Relaxed structures from a DFT study of O on C's site at the C core of the basal 30° Shockley partial in SiC (P63mc)

They can include metastable forms and reference structures, such as a clean host or a free molecule. Learned potentials proposed many of the starting structures, and made any amorphous part.

The defect in the dipole's cell (C447OSi448, charge -2), relaxed in r2SCAN:
896
Lattice="19.1785 -20.1684 -0.681 18.2296 20.1684 0.7312 0 0 12.3107" pbc="T T T"
Si 20.818 -2.201 0.128
C 15.412 -0.337 0.053
C 17.265 -17.959 0.194
Si 20.834 -17.336 0.198
C 20.9 -5.356 0.238
Si 19.106 -4.73 0.224
C 13.756 -2.872 0.247
C 19.057 -2.836 0.151
C 24.434 -2.803 0.182
Si 15.495 -2.223 0.173
Si 26.208 -2.14 0.195
C 15.549 -15.436 0.286
C 20.884 -15.444 0.251
Si 19.113 -14.812 0.261
C 19.14 -12.916 0.291
C 24.503 -12.935 0.316
Si 15.584 -12.288 0.323
Si 20.926 -12.294 0.292
C 15.593 -10.406 0.321
C 20.932 -10.401 0.302
Si 17.369 -9.773 0.3
Si 22.715 -9.768 0.323
C 17.364 -7.882 0.28
C 22.708 -7.865 0.316
Si 15.583 -7.26 0.294
Si 20.919 -7.247 0.281
C 15.568 -5.38 0.263
Si 13.786 -4.755 0.3
Si 24.474 -4.7 0.276
C 13.804 -12.905 0.363
C 10.257 -10.389 0.427
C 26.288 -10.41 0.385
Si 12.037 -9.77 0.373
C 12.035 -7.892 0.353
Si 10.254 -7.277 0.412
Si 26.286 -7.218 0.392
C 10.253 -5.412 0.418
C 26.282 -5.303 0.357
Si 10.259 -2.353 0.436
O 10.237 -0.571 0.388
Si 28.071 -9.777 0.451
C 28.067 -7.861 0.477
Si 8.488 -4.77 0.512
Si 29.895 -4.704 0.543
C 31.673 -5.355 0.597
C 8.495 -2.879 0.574
C 29.939 -2.805 0.603
C 3.217 -2.845 0.67
Si 5.001 -2.217 0.659
Si 31.753 -2.195 0.691
C 5.059 -0.325 0.745
C 31.877 -0.3 0.838
Si 8.642 0.209 0.789
Si 3.32 0.31 0.775
Si 35.418 0.318 0.841
Si 30.141 0.342 0.91
C 3.42 2.201 0.878
C 8.864 2.074 1.014
C 30.2 2.241 1.025
Si 7.052 2.762 0.952
Si 33.737 2.844 0.962
C 7.095 4.668 1.003
Si 5.308 5.324 0.969
Si 7.114 7.849 1.043
Si 28.479 2.972 1.141
Si 10.694 5.277 1.123
Si 32.016 5.375 1.069
C 10.69 7.201 1.124
C 12.496 4.668 1.241
C 28.49 4.827 1.162
Si 26.709 5.422 1.239
C 26.708 7.298 1.231
Si 12.471 7.84 1.203
Si 28.487 7.909 1.172
C 12.464 9.746 1.215
Si 24.929 10.406 1.229
C 24.931 12.285 1.226
Si 12.472 12.916 1.248
C 25 2.251 1.314
Si 12.519 2.764 1.339
C 23.183 4.752 1.32
Si 16.073 5.34 1.321
Si 21.404 5.372 1.34
C 16.053 7.24 1.28
C 21.385 7.264 1.308
Si 17.826 7.871 1.302
Si 23.154 7.899 1.284
C 17.818 9.762 1.292
C 23.151 9.778 1.267
Si 14.248 10.382 1.261
Si 19.597 10.398 1.293
C 14.253 12.285 1.282
C 19.604 12.29 1.302
Si 17.828 12.912 1.31
Si 23.162 12.914 1.273
C 17.852 14.802 1.343
C 23.175 14.794 1.305
Si 16.081 15.434 1.341
Si 21.413 15.433 1.342
Si 25.074 0.351 1.435
C 14.345 2.18 1.404
C 19.708 2.214 1.423
Si 17.914 2.831 1.42
Si 23.224 2.864 1.369
C 17.866 4.722 1.353
C 16.129 17.33 1.403
Si 17.921 17.961 1.422
C 23.346 -0.299 1.523
Si 19.803 0.317 1.528
C 17.994 19.857 1.501
C 12.721 -0.366 1.597
C 18.057 -0.324 1.565
Si 14.469 0.282 1.555
C 19.926 -17.961 1.723
Si 18.165 -17.331 1.741
C 16.396 -2.848 1.721
C 21.734 -2.825 1.69
Si 18.147 -2.211 1.677
Si 23.501 -2.184 1.685
C 18.212 -15.441 1.794
Si 16.445 -14.806 1.824
Si 21.792 -14.818 1.8
C 21.817 -12.918 1.829
Si 18.251 -12.291 1.834
C 18.26 -10.404 1.838
Si 20.039 -9.77 1.837
C 14.702 -7.89 1.843
C 20.032 -7.875 1.822
Si 18.247 -7.253 1.813
C 18.228 -5.367 1.774
C 23.584 -5.338 1.817
Si 16.439 -4.738 1.786
Si 21.783 -4.721 1.771
C 27.207 -2.724 1.815
Si 12.849 -2.249 1.781
C 16.469 -12.914 1.854
Si 12.923 -12.273 1.913
Si 23.609 -12.302 1.852
C 12.928 -10.398 1.905
C 23.61 -10.402 1.869
Si 14.705 -9.773 1.865
Si 25.395 -9.767 1.914
C 25.389 -7.853 1.919
Si 12.923 -7.272 1.88
Si 23.599 -7.235 1.86
C 12.917 -5.404 1.859
Si 11.141 -4.789 1.942
Si 27.192 -4.659 1.903
C 11.129 -2.93 1.936
Si 9.366 -9.765 1.975
C 9.365 -7.892 1.962
Si 7.593 -7.264 2.026
Si 28.966 -7.231 2.033
C 7.598 -5.392 2.053
C 28.976 -5.322 2.051
Si 5.837 -4.745 2.114
Si 29.051 -2.163 2.144
Si 32.581 -4.727 2.161
C 5.856 -2.863 2.175
C 32.63 -2.829 2.229
Si 2.351 -2.209 2.223
Si 7.633 -2.239 2.161
Si 34.43 -2.204 2.269
C 7.675 -0.362 2.262
C 2.416 -0.315 2.3
Si 0.666 0.316 2.321
Si 5.959 0.288 2.304
Si 27.635 0.549 2.346
C 34.515 -0.309 2.368
Si 32.76 0.327 2.403
Si 4.34 2.819 2.438
C 29.273 -0.296 2.455
C 6.107 2.177 2.457
C 32.842 2.217 2.496
C 4.389 4.713 2.492
Si 9.803 2.696 2.637
Si 31.091 2.86 2.566
C 9.794 4.633 2.629
C 31.123 4.749 2.614
Si 8.007 5.291 2.567
C 8.008 7.212 2.587
C 27.62 2.368 2.704
Si 29.369 5.42 2.693
C 29.376 7.296 2.703
Si 9.794 7.836 2.654
C 9.787 9.748 2.679
Si 11.569 10.383 2.745
Si 25.852 2.918 2.823
C 25.828 4.791 2.797
Si 13.388 5.311 2.793
Si 24.054 5.398 2.843
C 13.374 7.221 2.755
C 18.722 7.253 2.847
C 24.044 7.283 2.82
Si 15.151 7.856 2.807
Si 20.493 7.883 2.845
Si 25.818 7.908 2.777
C 15.143 9.753 2.805
C 20.487 9.769 2.83
C 25.817 9.78 2.76
Si 16.925 10.389 2.829
Si 22.264 10.405 2.811
C 11.57 12.295 2.772
C 16.931 12.287 2.844
C 22.269 12.292 2.815
Si 15.153 12.91 2.831
Si 20.498 12.916 2.842
C 11.637 2.149 2.874
C 22.359 2.229 2.926
Si 15.23 2.81 2.94
Si 20.576 2.845 2.947
C 15.19 4.706 2.86
C 20.529 4.735 2.89
Si 18.744 5.357 2.885
C 15.177 14.803 2.864
C 20.517 14.801 2.875
Si 18.751 15.434 2.892
C 26.055 -0.249 2.988
Si 22.446 0.333 3.041
C 17.038 2.202 2.967
C 18.793 17.328 2.95
C 15.39 -0.335 3.119
C 20.704 -0.314 3.085
Si 11.782 0.242 3.143
Si 17.137 0.306 3.081
C 19.054 -2.837 3.23
Si 15.485 -2.221 3.249
Si 20.814 -2.201 3.206
C 17.265 -17.959 3.27
Si 20.834 -17.336 3.276
C 20.884 -15.443 3.329
Si 19.112 -14.811 3.338
C 15.566 -5.378 3.34
C 20.898 -5.356 3.317
Si 19.105 -4.73 3.302
C 13.744 -2.865 3.322
C 24.45 -2.79 3.258
Si 26.236 -2.12 3.279
C 10.196 -0.486 3.304
C 15.55 -15.436 3.362
C 13.805 -12.905 3.441
C 19.139 -12.915 3.368
C 24.5 -12.929 3.394
Si 15.584 -12.288 3.401
Si 20.926 -12.293 3.369
C 15.593 -10.406 3.399
C 20.932 -10.401 3.379
Si 17.369 -9.772 3.377
Si 22.715 -9.768 3.401
C 12.035 -7.893 3.43
C 17.364 -7.881 3.358
C 22.707 -7.866 3.394
Si 15.582 -7.259 3.372
Si 20.919 -7.247 3.359
C 26.284 -5.303 3.433
Si 13.781 -4.751 3.379
Si 24.48 -4.693 3.353
C 10.257 -10.388 3.505
C 26.288 -10.409 3.462
Si 12.037 -9.769 3.451
Si 28.072 -9.777 3.528
Si 10.255 -7.273 3.491
Si 26.286 -7.217 3.468
C 10.253 -5.412 3.494
Si 10.237 -2.252 3.494
C 28.068 -7.86 3.554
Si 8.486 -4.767 3.592
Si 29.894 -4.705 3.626
C 31.672 -5.355 3.675
C 8.479 -2.907 3.653
C 3.215 -2.846 3.748
C 29.935 -2.807 3.693
Si 5 -2.218 3.739
Si 31.748 -2.191 3.775
C 5.054 -0.327 3.825
Si 8.672 0.226 3.839
C 31.858 -0.296 3.934
Si 3.318 0.31 3.854
Si 35.42 0.319 3.918
Si 30.101 0.35 4.005
C 3.418 2.202 3.955
Si 7.05 2.779 4.034
Si 33.738 2.844 4.039
Si 5.304 5.332 4.047
C 8.826 2.124 4.099
C 30.203 2.239 4.109
C 7.083 4.684 4.081
Si 32.017 5.375 4.146
Si 7.113 7.85 4.12
Si 28.474 2.928 4.228
C 28.485 4.802 4.244
Si 10.697 5.279 4.202
C 10.69 7.204 4.201
Si 28.487 7.911 4.25
C 12.502 4.683 4.326
Si 26.712 5.417 4.318
C 26.709 7.295 4.309
Si 12.471 7.84 4.281
C 12.465 9.747 4.292
C 23.151 9.778 4.344
Si 14.248 10.382 4.338
Si 24.929 10.407 4.306
C 24.931 12.286 4.303
Si 12.472 12.916 4.326
C 24.999 2.26 4.388
Si 12.529 2.777 4.417
Si 23.224 2.865 4.444
C 17.865 4.722 4.43
C 23.183 4.753 4.397
Si 16.072 5.34 4.399
Si 21.403 5.372 4.417
C 16.052 7.241 4.357
C 21.385 7.264 4.385
Si 17.826 7.871 4.379
Si 23.154 7.899 4.361
C 17.818 9.762 4.37
Si 19.597 10.397 4.371
C 14.253 12.286 4.36
C 19.604 12.29 4.38
Si 17.829 12.912 4.388
Si 23.162 12.915 4.351
C 17.852 14.802 4.421
C 23.175 14.793 4.384
Si 16.082 15.434 4.418
Si 21.413 15.433 4.42
Si 25.113 0.368 4.495
C 14.357 2.188 4.486
C 19.707 2.214 4.5
Si 17.913 2.83 4.497
C 16.13 17.33 4.48
Si 17.922 17.961 4.499
C 18.049 -0.323 4.64
C 23.365 -0.291 4.583
Si 14.479 0.288 4.648
Si 19.797 0.317 4.604
C 17.996 19.857 4.578
C 12.767 -0.353 4.704
C 19.925 -17.961 4.801
Si 18.165 -17.331 4.819
Si 21.784 -4.719 4.848
C 16.39 -2.846 4.796
C 21.736 -2.822 4.764
Si 18.142 -2.211 4.753
Si 23.505 -2.176 4.758
C 18.212 -15.441 4.872
Si 16.445 -14.807 4.902
Si 21.791 -14.816 4.878
C 16.469 -12.914 4.932
C 21.816 -12.916 4.907
Si 18.251 -12.291 4.912
Si 23.607 -12.299 4.93
C 18.259 -10.404 4.916
C 23.61 -10.399 4.947
Si 14.704 -9.772 4.942
Si 20.039 -9.77 4.915
C 14.702 -7.889 4.92
C 20.031 -7.874 4.9
Si 18.246 -7.253 4.891
Si 23.599 -7.234 4.935
C 12.914 -5.401 4.936
C 18.226 -5.366 4.852
C 23.584 -5.338 4.891
Si 16.437 -4.736 4.863
C 27.198 -2.734 4.896
Si 12.833 -2.232 4.862
Si 12.923 -12.272 4.99
C 12.928 -10.398 4.982
Si 25.395 -9.766 4.991
C 9.366 -7.891 5.041
C 25.389 -7.851 4.997
Si 12.921 -7.268 4.957
Si 11.137 -4.77 5.016
Si 27.189 -4.663 4.981
C 11.118 -2.924 5.011
Si 9.366 -9.764 5.053
Si 7.593 -7.265 5.105
Si 28.966 -7.232 5.112
C 7.598 -5.399 5.133
C 28.974 -5.326 5.129
Si 5.841 -4.743 5.192
Si 32.583 -4.728 5.237
Si 7.642 -2.228 5.226
Si 29.022 -2.151 5.223
C 5.857 -2.86 5.255
C 32.635 -2.832 5.304
Si 2.351 -2.209 5.302
Si 34.433 -2.204 5.346
C 7.675 -0.351 5.335
C 2.415 -0.314 5.38
C 34.524 -0.309 5.444
Si 0.666 0.316 5.4
Si 5.971 0.291 5.381
C 29.161 -0.265 5.515
Si 32.773 0.328 5.472
C 6.101 2.184 5.534
Si 4.339 2.821 5.515
C 32.846 2.219 5.574
Si 31.095 2.863 5.64
C 4.386 4.717 5.569
Si 8.005 5.297 5.642
Si 9.79 2.703 5.703
C 9.793 4.642 5.708
C 31.125 4.75 5.691
C 8.007 7.217 5.665
Si 9.793 7.838 5.731
C 27.591 2.372 5.777
Si 29.371 5.423 5.763
C 13.375 7.226 5.836
C 29.376 7.297 5.777
C 9.787 9.75 5.757
C 25.817 9.78 5.837
Si 11.57 10.383 5.822
C 11.57 12.294 5.85
C 11.631 2.154 5.945
Si 25.837 2.929 5.898
C 15.191 4.709 5.94
C 25.822 4.798 5.876
Si 13.39 5.318 5.873
Si 24.05 5.401 5.921
C 18.722 7.252 5.925
C 24.042 7.285 5.898
Si 15.152 7.858 5.885
Si 20.493 7.883 5.922
Si 25.818 7.908 5.854
C 15.144 9.754 5.883
C 20.487 9.769 5.908
Si 16.925 10.39 5.906
Si 22.264 10.405 5.889
C 16.932 12.287 5.922
C 22.27 12.292 5.893
Si 15.153 12.91 5.909
Si 20.498 12.916 5.92
C 15.179 14.803 5.941
C 25.949 -0.287 6.044
C 17.042 2.204 6.047
C 22.362 2.229 6.004
Si 15.235 2.813 6.019
Si 20.577 2.844 6.025
C 20.529 4.734 5.967
Si 18.743 5.356 5.963
C 20.517 14.801 5.954
Si 18.752 15.435 5.97
C 18.793 17.328 6.028
Si 22.456 0.334 6.109
Si 27.59 0.553 6.14
C 15.408 -0.333 6.206
C 20.709 -0.313 6.159
Si 11.782 0.243 6.217
Si 17.143 0.307 6.164
C 17.266 -17.959 6.349
C 19.054 -2.835 6.305
C 24.433 -2.803 6.337
Si 15.483 -2.218 6.327
Si 20.816 -2.201 6.282
Si 26.208 -2.14 6.35
Si 20.834 -17.335 6.354
C 15.55 -15.436 6.441
C 20.883 -15.443 6.406
Si 19.112 -14.811 6.416
C 19.139 -12.915 6.446
Si 20.925 -12.292 6.447
C 17.363 -7.881 6.435
Si 15.581 -7.258 6.449
Si 20.919 -7.246 6.437
C 15.565 -5.377 6.418
C 20.899 -5.356 6.394
Si 19.104 -4.729 6.379
Si 24.474 -4.7 6.431
C 13.744 -2.864 6.401
C 13.804 -12.905 6.519
C 24.498 -12.927 6.471
Si 15.584 -12.288 6.479
C 15.593 -10.406 6.477
C 20.932 -10.4 6.457
C 26.288 -10.408 6.54
Si 12.037 -9.768 6.529
Si 17.369 -9.772 6.455
Si 22.715 -9.767 6.478
C 12.035 -7.892 6.508
C 22.707 -7.864 6.471
Si 26.286 -7.217 6.547
C 26.282 -5.303 6.513
Si 13.779 -4.747 6.454
C 10.221 -0.483 6.518
C 10.257 -10.389 6.583
Si 28.072 -9.777 6.606
C 28.067 -7.861 6.632
Si 10.256 -7.269 6.567
C 10.254 -5.409 6.573
Si 10.243 -2.25 6.577
Si 8.487 -4.763 6.666
Si 29.895 -4.704 6.699
C 8.48 -2.904 6.729
C 31.673 -5.355 6.752
C 3.217 -2.845 6.827
C 29.939 -2.805 6.759
Si 5.003 -2.215 6.814
Si 31.753 -2.195 6.846
C 5.056 -0.324 6.904
Si 8.667 0.23 6.895
Si 3.322 0.311 6.933
C 31.877 -0.3 6.993
Si 35.419 0.318 6.998
C 3.417 2.203 7.033
Si 30.141 0.342 7.065
Si 7.047 2.783 7.106
Si 33.738 2.844 7.118
Si 5.303 5.334 7.124
C 8.82 2.131 7.173
C 30.201 2.241 7.18
C 7.081 4.689 7.157
Si 32.016 5.375 7.224
Si 7.112 7.852 7.197
Si 28.479 2.972 7.296
C 28.49 4.827 7.318
Si 10.696 5.282 7.277
C 10.69 7.207 7.279
Si 28.487 7.909 7.328
C 12.502 4.683 7.404
Si 26.709 5.423 7.395
C 16.052 7.241 7.436
C 26.708 7.299 7.387
Si 12.471 7.841 7.36
Si 23.154 7.899 7.439
C 12.465 9.748 7.371
C 17.818 9.762 7.447
C 23.151 9.777 7.422
Si 14.248 10.382 7.416
Si 19.597 10.398 7.449
Si 24.929 10.406 7.385
C 14.253 12.286 7.438
C 24.931 12.284 7.382
Si 12.473 12.916 7.403
Si 23.163 12.915 7.429
C 24.999 2.251 7.469
Si 12.525 2.775 7.484
Si 23.223 2.864 7.524
C 17.866 4.723 7.509
C 23.183 4.752 7.475
Si 16.072 5.341 7.478
Si 21.403 5.372 7.495
C 21.385 7.264 7.463
Si 17.826 7.871 7.457
C 19.604 12.291 7.458
Si 17.829 12.912 7.466
C 17.852 14.802 7.499
C 23.176 14.793 7.462
Si 16.082 15.435 7.497
Si 21.415 15.434 7.498
Si 25.073 0.351 7.59
C 14.356 2.188 7.563
C 19.709 2.214 7.579
Si 17.915 2.831 7.575
C 16.13 17.331 7.559
Si 17.922 17.961 7.578
C 18.057 -0.323 7.72
C 23.345 -0.299 7.677
Si 14.485 0.287 7.726
Si 19.803 0.318 7.683
C 17.997 19.857 7.659
C 21.733 -2.825 7.844
Si 18.145 -2.211 7.831
Si 23.501 -2.184 7.84
C 12.776 -0.354 7.789
C 19.928 -17.961 7.88
Si 18.166 -17.332 7.897
C 18.213 -15.441 7.95
C 18.227 -5.367 7.93
Si 16.438 -4.737 7.939
Si 21.783 -4.72 7.926
C 16.393 -2.847 7.874
Si 12.837 -2.231 7.938
Si 16.445 -14.806 7.979
Si 21.79 -14.817 7.955
C 16.469 -12.914 8.009
C 21.815 -12.917 7.985
Si 18.251 -12.291 7.989
Si 23.606 -12.299 8.007
C 18.26 -10.404 7.993
C 23.61 -10.399 8.025
Si 14.704 -9.772 8.02
Si 20.039 -9.77 7.993
C 14.701 -7.889 7.998
C 20.032 -7.874 7.977
Si 12.921 -7.267 8.033
Si 18.247 -7.253 7.968
Si 23.598 -7.234 8.015
C 12.914 -5.401 8.013
C 23.584 -5.338 7.972
C 27.207 -2.724 7.97
Si 12.923 -12.272 8.068
C 12.928 -10.397 8.06
Si 9.367 -9.763 8.131
Si 25.395 -9.767 8.069
C 9.366 -7.89 8.118
C 25.389 -7.852 8.075
Si 11.137 -4.768 8.095
Si 27.191 -4.659 8.058
C 11.12 -2.921 8.107
Si 7.594 -7.264 8.182
Si 28.966 -7.231 8.189
C 7.599 -5.397 8.211
C 28.976 -5.322 8.206
Si 5.842 -4.742 8.269
Si 32.581 -4.727 8.316
C 5.86 -2.859 8.333
Si 7.645 -2.227 8.295
Si 29.051 -2.163 8.299
C 32.63 -2.829 8.384
Si 2.354 -2.208 8.38
Si 34.43 -2.204 8.424
C 7.685 -0.348 8.415
C 2.424 -0.314 8.462
C 34.516 -0.309 8.524
Si 0.671 0.316 8.479
Si 5.978 0.292 8.457
Si 27.635 0.549 8.502
C 29.273 -0.296 8.61
Si 32.76 0.327 8.559
C 6.101 2.186 8.611
Si 4.339 2.822 8.592
C 4.386 4.717 8.647
C 32.842 2.217 8.652
Si 31.091 2.861 8.721
Si 8.003 5.298 8.717
C 8.007 7.218 8.742
Si 9.783 2.707 8.768
C 9.792 4.643 8.784
C 31.123 4.749 8.769
Si 29.369 5.42 8.849
Si 9.793 7.837 8.809
C 9.787 9.749 8.835
C 27.62 2.368 8.859
C 13.374 7.222 8.916
C 29.376 7.296 8.858
Si 25.818 7.909 8.932
C 25.817 9.781 8.915
Si 11.569 10.384 8.9
C 11.57 12.295 8.927
C 11.624 2.149 9.015
Si 25.851 2.918 8.978
C 15.191 4.707 9.019
C 20.529 4.735 9.045
C 25.828 4.791 8.952
Si 13.388 5.311 8.951
Si 18.744 5.357 9.041
Si 24.054 5.398 8.998
C 18.722 7.253 9.003
C 24.044 7.283 8.975
Si 15.151 7.856 8.964
Si 20.493 7.884 9
C 15.144 9.753 8.961
C 20.487 9.769 8.986
Si 16.925 10.389 8.984
Si 22.264 10.406 8.966
C 16.932 12.287 8.999
C 22.27 12.292 8.971
Si 15.153 12.91 8.987
Si 20.498 12.916 8.998
C 15.177 14.804 9.019
C 20.518 14.801 9.031
Si 18.752 15.435 9.048
C 26.055 -0.249 9.143
C 17.041 2.203 9.126
C 22.359 2.229 9.082
Si 15.233 2.812 9.095
Si 20.577 2.845 9.103
C 18.795 17.328 9.107
C 20.704 -0.313 9.24
Si 17.149 0.306 9.243
Si 22.447 0.333 9.196
C 15.412 -0.336 9.286
Si 11.779 0.243 9.28
C 17.265 -17.959 9.426
Si 20.836 -17.337 9.432
C 19.055 -2.837 9.384
C 24.45 -2.79 9.413
Si 15.49 -2.221 9.404
Si 20.815 -2.201 9.361
Si 26.236 -2.12 9.434
C 15.55 -15.436 9.518
C 20.885 -15.444 9.485
Si 19.113 -14.812 9.494
C 19.139 -12.916 9.524
C 24.498 -12.928 9.548
Si 20.926 -12.293 9.525
C 20.932 -10.401 9.535
Si 17.369 -9.772 9.533
C 17.364 -7.882 9.513
C 22.707 -7.866 9.55
Si 15.582 -7.259 9.526
Si 20.919 -7.247 9.515
C 15.567 -5.379 9.495
C 20.899 -5.356 9.472
Si 13.782 -4.752 9.528
Si 19.105 -4.73 9.457
Si 24.48 -4.693 9.508
C 13.75 -2.87 9.477
C 13.805 -12.905 9.596
Si 15.584 -12.288 9.556
C 15.593 -10.405 9.554
C 26.288 -10.409 9.618
Si 12.037 -9.768 9.606
Si 22.715 -9.768 9.557
C 12.035 -7.891 9.586
Si 10.256 -7.27 9.645
Si 26.286 -7.217 9.623
C 26.284 -5.303 9.589
C 10.257 -10.388 9.66
Si 28.072 -9.777 9.684
C 28.067 -7.861 9.709
C 10.255 -5.406 9.654
Si 8.487 -4.764 9.741
Si 10.246 -2.245 9.665
C 10.246 -0.469 9.746
C 31.672 -5.355 9.831
Si 29.894 -4.705 9.781
C 8.486 -2.9 9.805
C 29.935 -2.807 9.849
C 3.22 -2.844 9.906
Si 5.008 -2.217 9.891
Si 31.747 -2.191 9.931
C 5.079 -0.326 9.992
Si 8.666 0.244 9.961
Si 3.332 0.309 10.015
C 31.857 -0.296 10.089
Si 35.42 0.319 10.073
C 3.422 2.201 10.113
Si 30.101 0.35 10.161
C 8.816 2.138 10.244
Si 7.044 2.787 10.179
Si 33.738 2.844 10.194
C 7.08 4.689 10.234
Si 5.302 5.334 10.2
C 30.203 2.238 10.264
Si 32.017 5.375 10.301
Si 7.112 7.85 10.275
Si 28.474 2.928 10.383
C 28.485 4.802 10.399
Si 10.694 5.277 10.353
C 10.69 7.202 10.358
Si 12.471 7.84 10.438
Si 28.487 7.911 10.405
C 12.464 9.747 10.448
C 24.999 2.261 10.543
C 12.497 4.667 10.486
Si 26.712 5.417 10.473
C 16.053 7.24 10.514
C 21.385 7.264 10.541
C 26.709 7.296 10.464
Si 17.827 7.871 10.535
Si 23.154 7.899 10.516
C 17.818 9.762 10.525
C 23.151 9.778 10.5
Si 14.248 10.382 10.494
Si 19.597 10.398 10.526
Si 24.929 10.407 10.462
C 14.253 12.286 10.515
C 19.604 12.29 10.536
C 24.932 12.286 10.461
Si 12.472 12.916 10.481
Si 17.829 12.912 10.543
Si 23.163 12.916 10.506
C 23.177 14.795 10.54
C 14.35 2.18 10.642
Si 12.518 2.757 10.555
Si 23.224 2.865 10.599
C 17.866 4.723 10.587
C 23.183 4.753 10.552
Si 16.073 5.34 10.555
Si 21.404 5.372 10.572
C 17.852 14.802 10.576
Si 16.082 15.434 10.574
Si 21.415 15.434 10.575
C 16.13 17.33 10.635
C 23.365 -0.291 10.738
Si 25.113 0.368 10.651
C 19.709 2.214 10.657
Si 17.915 2.831 10.653
Si 17.922 17.961 10.654
C 17.996 19.857 10.734
C 18.058 -0.323 10.8
Si 14.498 0.282 10.805
Si 19.802 0.318 10.763
C 21.736 -2.822 10.919
Si 18.147 -2.211 10.909
Si 23.506 -2.176 10.913
C 12.778 -0.376 10.862
C 19.926 -17.961 10.957
Si 18.165 -17.332 10.974
C 18.212 -15.442 11.028
Si 21.793 -14.819 11.034
Si 18.247 -7.254 11.046
C 18.228 -5.367 11.008
C 23.585 -5.338 11.047
Si 16.439 -4.739 11.017
Si 21.785 -4.719 11.003
C 16.396 -2.848 10.952
Si 12.862 -2.249 11.015
Si 16.445 -14.807 11.057
C 16.469 -12.914 11.087
C 21.817 -12.918 11.063
Si 12.923 -12.272 11.145
Si 18.251 -12.292 11.067
Si 23.608 -12.302 11.086
C 12.928 -10.397 11.137
C 18.26 -10.404 11.071
C 23.61 -10.401 11.103
Si 14.705 -9.772 11.097
Si 20.039 -9.771 11.07
Si 25.395 -9.767 11.147
C 14.702 -7.889 11.076
C 20.032 -7.875 11.055
Si 12.922 -7.27 11.111
Si 23.599 -7.235 11.091
C 12.916 -5.399 11.092
Si 27.189 -4.662 11.136
C 27.198 -2.734 11.051
Si 9.366 -9.765 11.208
C 9.365 -7.891 11.195
C 25.389 -7.852 11.152
Si 11.14 -4.781 11.175
C 11.125 -2.913 11.194
Si 7.593 -7.264 11.26
Si 28.965 -7.232 11.267
C 7.6 -5.391 11.29
C 28.973 -5.326 11.285
Si 5.841 -4.743 11.347
Si 32.583 -4.728 11.393
C 5.865 -2.857 11.413
Si 7.646 -2.235 11.364
Si 29.022 -2.151 11.378
C 32.635 -2.832 11.459
Si 2.352 -2.209 11.456
Si 34.433 -2.204 11.5
C 7.742 -0.353 11.518
C 2.417 -0.314 11.535
Si 5.996 0.287 11.548
C 34.523 -0.309 11.598
Si 0.667 0.316 11.554
Si 32.772 0.328 11.627
C 29.161 -0.265 11.671
C 6.112 2.177 11.69
C 32.846 2.219 11.729
Si 4.342 2.817 11.671
C 4.39 4.712 11.725
Si 9.774 2.707 11.834
Si 31.095 2.863 11.795
C 31.125 4.75 11.846
Si 8.003 5.293 11.795
C 8.008 7.213 11.82
C 27.591 2.372 11.933
C 9.792 4.633 11.864
Si 29.37 5.422 11.918
C 29.377 7.297 11.932
Si 9.793 7.836 11.887
C 9.787 9.748 11.913
C 25.822 4.798 12.031
Si 13.389 5.311 12.026
C 13.374 7.221 11.991
Si 15.152 7.856 12.041
Si 25.818 7.908 12.009
C 15.143 9.753 12.039
C 25.817 9.78 11.993
Si 11.569 10.383 11.978
Si 22.264 10.405 12.044
C 11.569 12.294 12.005
C 22.269 12.292 12.048
C 11.595 2.097 12.099
Si 25.837 2.929 12.053
C 15.19 4.706 12.095
C 20.53 4.734 12.123
Si 18.745 5.357 12.118
Si 24.051 5.401 12.076
C 18.723 7.253 12.081
C 24.042 7.285 12.053
Si 20.494 7.883 12.078
C 20.487 9.769 12.063
Si 16.925 10.389 12.062
C 16.932 12.287 12.077
Si 15.153 12.909 12.064
Si 20.498 12.916 12.075
C 15.178 14.803 12.097
C 20.517 14.801 12.108
Si 18.751 15.435 12.125
C 25.949 -0.287 12.2
C 17.039 2.203 12.203
C 22.363 2.229 12.16
Si 15.232 2.811 12.172
Si 20.579 2.845 12.181
C 18.793 17.328 12.184
C 20.712 -0.313 12.316
Si 11.813 0.22 12.327
Si 17.149 0.306 12.321
Si 22.458 0.334 12.266
Si 27.59 0.553 12.296
